Relaxed structures from a DFT study of the reaction O-Ta(NMe2)4* + H → O-Ta(NMe2)3(NMeCH2)* + H2 (hydrogen abstraction by a radical; following O-H* + Ta(NMe2)5 → O-Ta(NMe2)4* + HNMe2; the grafted Ta is bonded to one O of the surface) on α-cristobalite SiO2(101) with 4.9 single silanols per nm²

They can include metastable forms and reference structures, such as a clean host or a free molecule. Learned potentials proposed many of the starting structures, and made any amorphous part.

A slab (C8H38N4O64Si32Ta, net moment 1 μB), relaxed in r2SCAN+rVV10 with the first 40 atoms held:
147
Lattice="12.8567 0 0 -2.0524 12.6918 0 0 0 27.5" pbc="T T F"
H 7.08 2.814 6
H 3.353 5.987 6
H -0.375 9.16 6
H 8.755 12.333 6
H 1.73 0.184 6.474
H 10.859 3.357 6.474
H 7.132 6.53 6.474
H 3.405 9.703 6.474
O 5.86 1.102 7.332
O 2.133 4.275 7.332
O 11.262 7.448 7.332
O 7.535 10.621 7.332
Si 6.589 2.542 7.355
Si 2.862 5.715 7.355
Si -0.866 8.888 7.355
Si 8.264 12.061 7.355
Si 2.254 0.294 7.843
O 9.266 0.518 7.774
Si 11.383 3.467 7.843
O 5.539 3.691 7.774
Si 7.656 6.64 7.843
O 1.812 6.864 7.774
Si 3.929 9.813 7.843
O 10.942 10.037 7.774
O 0 2.816 7.898
O 9.129 5.989 7.898
O 5.402 9.162 7.898
O 1.675 12.335 7.898
Si 5.232 0.017 8.345
O 2.383 1.84 8.29
Si 1.505 3.19 8.345
O 11.512 5.013 8.29
Si 10.634 6.363 8.345
O 7.785 8.186 8.29
Si 6.907 9.536 8.345
O 4.058 11.358 8.29
O 7.806 2.577 8.414
O 4.078 5.75 8.414
O 0.351 8.923 8.414
O 9.48 12.096 8.414
Si 9.109 1.723 8.84
O 10.406 2.683 8.863
Si 5.375 4.886 8.859
O 6.678 5.844 8.866
Si 1.652 8.073 8.87
O 2.964 9.011 8.859
Si 10.776 11.237 8.851
O -0.779 12.193 8.864
O 5.301 0.66 9.813
O 1.52 3.826 9.828
O 10.641 6.993 9.832
O 6.912 10.145 9.839
O 8.949 1.139 10.334
O 10.529 10.661 10.337
O 5.177 4.288 10.353
O 1.463 7.605 10.411
O 1.748 11.643 11.127
Si 4.557 0.37 11.213
O -0.023 2.236 11.254
Si 0.841 3.608 11.268
O 9.079 5.416 11.254
Si 9.938 6.79 11.261
O 5.472 8.506 11.331
Si 6.237 9.933 11.283
O 3.53 1.597 11.46
O -0.118 4.866 11.596
O 8.964 8.035 11.588
O 5.224 11.156 11.573
Si 9.376 1.414 11.866
Si 5.579 4.473 11.911
Si 11.047 10.898 11.855
Si 1.869 7.856 11.97
O -0.352 10.28 12.049
O 10.822 0.8 12.224
O 9.485 2.99 12.193
O 7.072 3.928 12.211
O -1.712 12.476 12.189
O 5.625 6.039 12.289
O 3.326 7.211 12.254
O 5.701 0.418 12.37
Si 12.386 1.157 12.383
O 1.989 3.542 12.406
Si 8.619 4.338 12.378
O 11.076 6.76 12.412
Si 4.896 7.47 12.447
O 1.97 9.389 12.447
O 7.402 10.001 12.408
Si 1.15 10.819 12.432
Si 3.285 2.605 12.701
Si -0.411 5.965 12.748
Si 8.734 9.149 12.74
Si 5.006 12.297 12.693
O 8.278 0.666 12.777
O 4.557 3.618 12.842
O 9.991 10.155 12.848
O 0.797 7.023 12.871
O 1.257 11.741 13.706
H 3.083 0.712 13.898
O -0.173 1.781 13.865
O 8.889 4.974 13.862
O 5.2 8.064 13.935
O 2.962 1.71 14.017
H 0.76 1.725 14.127
H 9.82 4.98 14.128
H 6.136 8.213 14.13
O -0.74 5.199 14.156
O 8.398 8.412 14.164
O 4.894 11.598 14.151
H -0.346 4.327 14.274
H 8.758 7.527 14.287
H 8.004 12.043 14.253
H 5.78 1.54 14.591
H 3.288 9.495 15.006
H 2.334 11.653 14.98
C 7.843 11.939 15.327
H 10.367 1.708 15.546
H 6.426 2.942 15.453
H 1.606 9.616 15.534
H 7.506 10.919 15.521
C 5.805 2.045 15.562
N 8.893 0.223 15.786
C 9.343 1.485 15.823
H 4.777 2.346 15.785
C 2.636 9.874 15.793
H 8.794 12.098 15.842
N 2.769 11.344 15.891
Ta 4.937 12.14 15.984
H 8.658 2.283 16.07
H 5.102 9.072 16.152
N 6.331 1.165 16.602
H 2.895 9.412 16.746
H 0.86 11.447 16.799
H 3.876 0.241 16.899
C 1.868 11.846 16.942
H 6.648 9.039 17.006
C 5.6 9.359 17.076
N 5.527 10.795 17.3
C 6.381 1.778 17.91
H 7.035 2.658 17.909
H 5.136 8.806 17.902
H 2.235 11.542 17.926
H 5.38 2.103 18.216
H 7.401 10.892 18.265
C 6.357 11.198 18.422
H 6.348 12.281 18.552
H 6.75 1.073 18.656
H 6.002 10.738 19.351

A slab (C8H38N4O64Si32Ta, net moment 1 μB), relaxed in r2SCAN+rVV10 with the first 40 atoms held:
147
Lattice="12.8567 0 0 -2.0524 12.6918 0 0 0 27.5" pbc="T T F"
H 7.08 2.814 6
H 3.353 5.987 6
H -0.375 9.16 6
H 8.755 12.333 6
H 1.73 0.184 6.474
H 10.859 3.357 6.474
H 7.132 6.53 6.474
H 3.405 9.703 6.474
O 5.86 1.102 7.332
O 2.133 4.275 7.332
O 11.262 7.448 7.332
O 7.535 10.621 7.332
Si 6.589 2.542 7.355
Si 2.862 5.715 7.355
Si -0.866 8.888 7.355
Si 8.264 12.061 7.355
Si 2.254 0.294 7.843
O 9.266 0.518 7.774
Si 11.383 3.467 7.843
O 5.539 3.691 7.774
Si 7.656 6.64 7.843
O 1.812 6.864 7.774
Si 3.929 9.813 7.843
O 10.942 10.037 7.774
O 0 2.816 7.898
O 9.129 5.989 7.898
O 5.402 9.162 7.898
O 1.675 12.335 7.898
Si 5.232 0.017 8.345
O 2.383 1.84 8.29
Si 1.505 3.19 8.345
O 11.512 5.013 8.29
Si 10.634 6.363 8.345
O 7.785 8.186 8.29
Si 6.907 9.536 8.345
O 4.058 11.358 8.29
O 7.806 2.577 8.414
O 4.078 5.75 8.414
O 0.351 8.923 8.414
O 9.48 12.096 8.414
Si 9.108 1.722 8.846
O 10.407 2.68 8.862
Si 5.376 4.888 8.856
O 6.678 5.845 8.865
Si 1.652 8.069 8.863
O 2.958 9.017 8.862
Si 10.778 11.239 8.852
O -0.776 12.194 8.864
O 5.279 0.662 9.818
O 1.519 3.833 9.823
O 10.646 6.996 9.829
O 6.906 10.157 9.833
O 8.938 1.142 10.339
O 5.18 4.285 10.345
O 10.564 10.674 10.35
O 1.463 7.559 10.388
Si 4.579 0.396 11.24
O 0.01 2.213 11.247
O 1.738 11.675 11.179
Si 0.834 3.608 11.26
O 9.117 5.399 11.257
Si 9.952 6.786 11.265
O 5.467 8.526 11.319
Si 6.237 9.951 11.284
O 3.542 1.607 11.525
O -0.15 4.844 11.587
O 8.97 8.025 11.588
O 5.228 11.17 11.589
Si 9.369 1.396 11.875
Si 5.617 4.496 11.891
Si 1.902 7.775 11.939
Si 11.049 10.905 11.878
O -0.339 10.296 12.106
O 10.829 0.78 12.193
O 9.501 2.971 12.21
O 7.096 3.914 12.178
O 5.702 6.063 12.24
O 3.363 7.149 12.205
O -1.696 12.477 12.238
O 5.708 0.416 12.395
Si 12.381 1.158 12.385
O 1.993 3.588 12.389
Si 8.64 4.323 12.38
O 11.101 6.778 12.406
Si 4.926 7.466 12.428
O 2.006 9.329 12.375
O 7.416 10.001 12.393
Si 1.194 10.73 12.392
Si 3.3 2.685 12.707
Si -0.411 5.945 12.747
Si 8.734 9.138 12.741
O 8.281 0.652 12.794
O 4.573 3.682 12.835
O 10.001 10.138 12.848
Si 5.007 12.273 12.761
O 0.83 6.973 12.856
O 1.336 11.6 13.749
O -0.213 1.823 13.855
O 8.882 4.971 13.86
O 5.176 8.039 13.924
H 3.138 0.916 14.051
H 0.711 1.794 14.147
O 2.95 1.871 14.079
H 9.799 4.946 14.168
O -0.745 5.189 14.154
H 6.092 8.219 14.173
O 8.394 8.41 14.161
O 4.84 11.567 14.183
H -0.381 4.306 14.276
H 8.753 7.528 14.306
H 7.881 12.1 14.254
H 2.021 11.472 14.492
H 5.95 1.724 14.595
H 3.515 9.461 14.971
H 1.761 9.471 15.227
H 7.168 10.851 15.278
C 7.606 11.85 15.281
C 5.848 2.176 15.587
H 6.555 3.013 15.64
H 4.829 2.567 15.663
C 2.728 9.739 15.673
N 8.706 0.141 15.813
H 10.295 1.523 15.853
H 8.512 11.827 15.891
N 2.791 11.172 15.975
C 9.247 1.338 16.063
Ta 4.685 12.15 16.069
H 0.712 11.295 16.337
H 8.622 2.132 16.445
N 6.112 1.202 16.639
H 2.838 9.116 16.571
C 1.664 11.56 16.817
H 1.671 12.638 16.987
N 5.264 11.175 17.715
H 1.669 11.063 17.799
H 7.2 12.007 17.921
C 5.972 1.752 17.972
H 4.954 2.131 18.127
H 6.664 2.592 18.119
H 3.437 10.196 18.119
H 7.128 10.242 18.126
H 4.874 9.182 18.334
C 6.601 11.189 18.306
C 4.468 10.197 18.448
H 6.183 0.99 18.719
H 6.519 11.307 19.394
H 4.485 10.433 19.52

A slab (C8H38N4O64Si32Ta, net moment 1 μB), relaxed in r2SCAN+rVV10 with the first 40 atoms held:
147
Lattice="12.8567 0 0 -2.0524 12.6918 0 0 0 27.5" pbc="T T F"
H 7.08 2.814 6
H 3.353 5.987 6
H -0.375 9.16 6
H 8.755 12.333 6
H 1.73 0.184 6.474
H 10.859 3.357 6.474
H 7.132 6.53 6.474
H 3.405 9.703 6.474
O 5.86 1.102 7.332
O 2.133 4.275 7.332
O 11.262 7.448 7.332
O 7.535 10.621 7.332
Si 6.589 2.542 7.355
Si 2.862 5.715 7.355
Si -0.866 8.888 7.355
Si 8.264 12.061 7.355
Si 2.254 0.294 7.843
O 9.266 0.518 7.774
Si 11.383 3.467 7.843
O 5.539 3.691 7.774
Si 7.656 6.64 7.843
O 1.812 6.864 7.774
Si 3.929 9.813 7.843
O 10.942 10.037 7.774
O 0 2.816 7.898
O 9.129 5.989 7.898
O 5.402 9.162 7.898
O 1.675 12.335 7.898
Si 5.232 0.017 8.345
O 2.383 1.84 8.29
Si 1.505 3.19 8.345
O 11.512 5.013 8.29
Si 10.634 6.363 8.345
O 7.785 8.186 8.29
Si 6.907 9.536 8.345
O 4.058 11.358 8.29
O 7.806 2.577 8.414
O 4.078 5.75 8.414
O 0.351 8.923 8.414
O 9.48 12.096 8.414
Si 9.107 1.721 8.845
O 10.406 2.68 8.862
Si 5.376 4.887 8.855
O 6.678 5.846 8.865
Si 1.652 8.07 8.863
O 2.958 9.018 8.862
Si 10.778 11.239 8.851
O -0.776 12.194 8.864
O 5.279 0.662 9.817
O 1.517 3.836 9.822
O 10.643 6.998 9.829
O 6.905 10.161 9.831
O 8.936 1.136 10.337
O 5.184 4.279 10.344
O 10.564 10.673 10.349
O 1.469 7.561 10.39
Si 4.577 0.41 11.241
O 1.729 11.693 11.191
O 0.002 2.228 11.251
Si 0.83 3.621 11.258
O 9.11 5.411 11.265
Si 9.948 6.798 11.266
O 5.457 8.544 11.323
Si 6.233 9.966 11.284
O 3.544 1.627 11.515
O -0.15 4.861 11.582
O 8.97 8.039 11.588
O 5.233 11.192 11.585
Si 9.367 1.396 11.872
Si 5.615 4.501 11.89
Si 1.903 7.789 11.94
Si 11.049 10.912 11.876
O -0.342 10.301 12.109
O 10.827 0.784 12.192
O 9.5 2.974 12.196
O 7.093 3.921 12.191
O 5.699 6.071 12.22
O 3.362 7.164 12.221
O -1.696 12.486 12.224
O 5.707 0.433 12.395
Si 12.378 1.163 12.382
O 1.989 3.602 12.388
Si 8.64 4.327 12.38
O 11.096 6.79 12.408
Si 4.929 7.475 12.428
O 2.004 9.345 12.367
O 7.412 10.013 12.393
Si 1.188 10.744 12.402
Si 3.295 2.696 12.702
Si -0.412 5.96 12.743
Si 8.731 9.154 12.74
O 8.272 0.675 12.802
O 4.567 3.695 12.837
O 10 10.151 12.849
Si 5.005 12.286 12.764
O 0.827 6.989 12.857
O 1.324 11.607 13.764
O -0.216 1.817 13.858
O 8.895 4.95 13.868
O 5.201 8.03 13.926
H 3.131 0.918 14.04
H 0.71 1.792 14.143
O 2.934 1.873 14.065
H 9.823 4.965 14.146
O -0.75 5.201 14.149
H 6.12 8.207 14.166
O 8.383 8.431 14.161
O 4.82 11.572 14.179
H -0.369 4.325 14.278
H 8.786 7.574 14.338
H 1.991 11.461 14.53
H 5.92 1.827 14.572
H 3.502 9.476 14.795
H 8.715 2.142 15.107
H 1.763 9.421 15.149
H 7.33 10.978 15.146
H 8.577 12.374 15.132
C 7.573 12.016 15.336
C 5.778 2.243 15.574
H 4.753 2.618 15.632
C 2.75 9.684 15.553
H 6.47 3.087 15.685
N 8.68 0.142 15.769
C 9.087 1.538 15.939
N 2.793 11.095 15.944
H 10.176 1.623 15.964
Ta 4.627 12.181 16.055
H 2.922 9.003 16.398
H 0.754 11.108 16.5
N 6.024 1.237 16.6
H 8.677 1.949 16.863
C 1.737 11.374 16.914
H 1.721 12.436 17.167
N 5.218 11.304 17.747
H 3.761 9.784 17.848
H 1.856 10.804 17.847
C 5.831 1.754 17.941
H 4.8 2.103 18.076
H 6.494 2.61 18.125
H 6.796 12.648 18.183
H 5.382 9.281 18.343
C 4.659 10.107 18.359
H 7.207 10.941 18.408
C 6.407 11.686 18.505
H 6.038 0.981 18.679
H 4.407 10.299 19.41
H 6.153 11.756 19.571

A slab (C8H38N4O64Si32Ta, net moment 1 μB), relaxed in r2SCAN+rVV10 with the first 40 atoms held:
147
Lattice="12.8567 0 0 -2.0524 12.6918 0 0 0 27.5" pbc="T T F"
H 7.08 2.814 6
H 3.353 5.987 6
H -0.375 9.16 6
H 8.755 12.333 6
H 1.73 0.184 6.474
H 10.859 3.357 6.474
H 7.132 6.53 6.474
H 3.405 9.703 6.474
O 5.86 1.102 7.332
O 2.133 4.275 7.332
O 11.262 7.448 7.332
O 7.535 10.621 7.332
Si 6.589 2.542 7.355
Si 2.862 5.715 7.355
Si -0.866 8.888 7.355
Si 8.264 12.061 7.355
Si 2.254 0.294 7.843
O 9.266 0.518 7.774
Si 11.383 3.467 7.843
O 5.539 3.691 7.774
Si 7.656 6.64 7.843
O 1.812 6.864 7.774
Si 3.929 9.813 7.843
O 10.942 10.037 7.774
O 0 2.816 7.898
O 9.129 5.989 7.898
O 5.402 9.162 7.898
O 1.675 12.335 7.898
Si 5.232 0.017 8.345
O 2.383 1.84 8.29
Si 1.505 3.19 8.345
O 11.512 5.013 8.29
Si 10.634 6.363 8.345
O 7.785 8.186 8.29
Si 6.907 9.536 8.345
O 4.058 11.358 8.29
O 7.806 2.577 8.414
O 4.078 5.75 8.414
O 0.351 8.923 8.414
O 9.48 12.096 8.414
Si 9.106 1.721 8.85
O 10.407 2.678 8.863
Si 5.376 4.887 8.852
O 6.677 5.846 8.865
Si 1.651 8.069 8.861
O 2.957 9.018 8.863
Si 10.778 11.239 8.852
O -0.775 12.191 8.865
O 5.286 0.658 9.817
O 1.525 3.839 9.82
O 10.677 7.001 9.822
O 6.875 10.163 9.838
O 8.93 1.151 10.348
O 5.185 4.269 10.335
O 10.554 10.677 10.349
O 1.464 7.549 10.384
Si 4.607 0.398 11.249
O 0.061 2.175 11.231
O 9.143 5.377 11.209
Si 9.97 6.771 11.245
O 1.783 11.664 11.209
Si 0.851 3.59 11.257
O 5.452 8.543 11.339
Si 6.24 9.962 11.312
O 3.549 1.597 11.521
O 8.977 8.002 11.548
O -0.157 4.804 11.594
O 5.253 11.177 11.695
Si 9.39 1.394 11.881
Si 5.636 4.485 11.874
Si 1.907 7.745 11.934
Si 11.056 10.88 11.875
O -0.323 10.275 12.058
O 10.855 0.777 12.16
O 9.528 2.971 12.223
O 7.119 3.91 12.158
O 5.725 6.057 12.204
O 3.369 7.12 12.195
Si 8.663 4.325 12.349
O -1.687 12.445 12.267
O 5.736 0.459 12.396
Si 12.405 1.14 12.377
O 2.016 3.591 12.381
O 11.107 6.757 12.397
Si 4.931 7.447 12.417
O 2.014 9.297 12.385
O 7.445 9.97 12.395
Si 1.203 10.697 12.381
Si 3.318 2.681 12.698
Si -0.411 5.917 12.745
Si 8.755 9.091 12.727
O 8.325 0.666 12.836
O 4.594 3.677 12.825
O 0.837 6.938 12.85
O 10.029 10.083 12.844
Si 5.018 12.321 12.837
O -0.202 1.835 13.834
O 8.902 5.016 13.814
O 1.303 11.531 13.769
O 5.19 7.973 13.931
H 3.154 0.918 14.044
H 0.715 1.8 14.144
O 2.961 1.871 14.07
H 9.816 4.987 14.131
O 8.435 8.304 14.12
O -0.752 5.17 14.155
H 8.752 7.395 14.19
H 6.115 8.046 14.2
H -0.417 4.273 14.267
O 4.81 11.716 14.291
H 1.977 11.375 14.49
H 7.725 2.68 14.827
H 6.229 10.033 15.005
H 3.758 9.47 15.077
H 5.25 2.914 15.178
H 2.013 9.243 15.23
H 7.755 10.88 15.265
H 8.583 1.39 15.685
C 2.907 9.628 15.738
C 7.761 2.107 15.76
C 6.909 10.396 15.767
N 6.494 1.43 15.989
C 5.379 2.345 16.103
N 2.748 11.05 16.057
Ta 4.435 12.184 16.219
H 4.45 1.808 16.297
H 7.293 9.555 16.348
H 0.662 10.98 16.32
H 7.983 2.804 16.579
H 3.047 9.028 16.647
N 6.226 11.341 16.652
H 5.541 3.06 16.921
C 1.561 11.272 16.876
H 1.468 12.325 17.145
H 8.04 11.428 17.741
C 7.015 11.771 17.686
H 1.59 10.684 17.8
N 4.123 12.416 18.207
H 3.9 10.33 18.425
H 6.622 12.466 18.408
H 6.47 1.786 18.457
C 6.273 0.896 19.049
C 3.981 11.231 19.036
H 5.349 1.054 19.624
H 4.854 11.108 19.692
H 3.092 11.294 19.678
H 7.085 0.789 19.785

A slab (C8H38N4O64Si32Ta, net moment 1 μB), relaxed in r2SCAN+rVV10 with the first 40 atoms held:
147
Lattice="12.8567 0 0 -2.0524 12.6918 0 0 0 27.5" pbc="T T F"
H 7.08 2.814 6
H 3.353 5.987 6
H -0.375 9.16 6
H 8.755 12.333 6
H 1.73 0.184 6.474
H 10.859 3.357 6.474
H 7.132 6.53 6.474
H 3.405 9.703 6.474
O 5.86 1.102 7.332
O 2.133 4.275 7.332
O 11.262 7.448 7.332
O 7.535 10.621 7.332
Si 6.589 2.542 7.355
Si 2.862 5.715 7.355
Si -0.866 8.888 7.355
Si 8.264 12.061 7.355
Si 2.254 0.294 7.843
O 9.266 0.518 7.774
Si 11.383 3.467 7.843
O 5.539 3.691 7.774
Si 7.656 6.64 7.843
O 1.812 6.864 7.774
Si 3.929 9.813 7.843
O 10.942 10.037 7.774
O 0 2.816 7.898
O 9.129 5.989 7.898
O 5.402 9.162 7.898
O 1.675 12.335 7.898
Si 5.232 0.017 8.345
O 2.383 1.84 8.29
Si 1.505 3.19 8.345
O 11.512 5.013 8.29
Si 10.634 6.363 8.345
O 7.785 8.186 8.29
Si 6.907 9.536 8.345
O 4.058 11.358 8.29
O 7.806 2.577 8.414
O 4.078 5.75 8.414
O 0.351 8.923 8.414
O 9.48 12.096 8.414
Si 9.106 1.72 8.85
O 10.407 2.678 8.863
Si 5.377 4.888 8.852
O 6.678 5.847 8.865
Si 1.651 8.069 8.861
O 2.957 9.017 8.863
Si 10.778 11.239 8.852
O -0.775 12.192 8.865
O 5.284 0.659 9.817
O 1.524 3.836 9.821
O 10.673 7.001 9.822
O 6.886 10.157 9.838
O 5.186 4.274 10.336
O 10.555 10.677 10.349
O 8.929 1.153 10.35
O 1.458 7.553 10.384
Si 4.6 0.399 11.249
O 0.048 2.181 11.232
O 9.133 5.384 11.212
Si 9.963 6.776 11.244
O 1.775 11.666 11.204
Si 0.845 3.592 11.257
O 5.444 8.551 11.342
Si 6.24 9.964 11.307
O 3.547 1.6 11.524
O 8.973 8.01 11.546
O -0.159 4.811 11.591
O 5.259 11.193 11.659
Si 9.382 1.398 11.884
Si 5.628 4.496 11.877
Si 1.9 7.751 11.935
Si 11.052 10.884 11.876
O -0.327 10.28 12.067
O 10.846 0.783 12.171
O 9.517 2.976 12.225
O 7.109 3.919 12.17
O 5.718 6.068 12.208
O 3.361 7.122 12.192
O -1.694 12.45 12.263
O 5.73 0.456 12.397
Si 12.398 1.144 12.378
O 2.004 3.586 12.386
Si 8.655 4.332 12.354
O 11.099 6.759 12.397
Si 4.92 7.456 12.42
O 2.009 9.302 12.386
O 7.436 9.972 12.401
Si 1.2 10.705 12.386
Si 3.314 2.684 12.701
Si -0.416 5.921 12.742
Si 8.749 9.096 12.729
O 8.314 0.672 12.84
O 4.581 3.691 12.823
O 10.022 10.091 12.844
Si 5.017 12.316 12.817
O 0.829 6.945 12.85
O -0.204 1.836 13.838
O 8.901 5.022 13.818
O 1.311 11.546 13.765
O 5.161 7.985 13.935
H 3.147 0.915 14.037
H 0.715 1.805 14.141
O 2.971 1.872 14.076
H 9.819 5.001 14.125
O 8.439 8.305 14.121
O -0.758 5.17 14.151
H 8.739 7.391 14.181
H 6.081 8.091 14.212
H -0.42 4.274 14.261
O 4.816 11.659 14.251
H 1.979 11.39 14.504
H 5.646 2.861 14.939
H 6.341 10.102 14.943
H 8.121 2.621 14.95
H 3.711 9.442 15.156
H 1.958 9.269 15.275
H 7.885 10.645 15.609
C 2.848 9.657 15.788
H 8.849 1.305 15.884
C 8.043 2.04 15.876
C 5.645 2.324 15.892
C 6.882 10.28 15.866
N 6.748 1.387 15.96
H 4.686 1.808 15.979
N 2.722 11.098 16.031
Ta 4.495 12.146 16.164
H 0.636 11.061 16.302
H 7.012 9.33 16.401
H 8.188 2.734 16.717
H 5.708 3.064 16.702
H 2.949 9.097 16.727
N 6.179 11.249 16.698
C 1.538 11.384 16.835
H 1.452 12.456 17.023
H 7.957 11.858 17.633
H 1.563 10.87 17.803
C 6.954 11.501 17.903
N 4.059 12.401 18.219
H 6.727 1.708 18.46
H 7.083 10.583 18.492
H 6.479 12.249 18.533
H 3.889 10.353 18.593
H 5.019 1.422 18.806
C 6.026 1.002 18.899
C 3.828 11.349 19.01
H 6.252 0.895 19.963
H 3.591 11.476 20.061
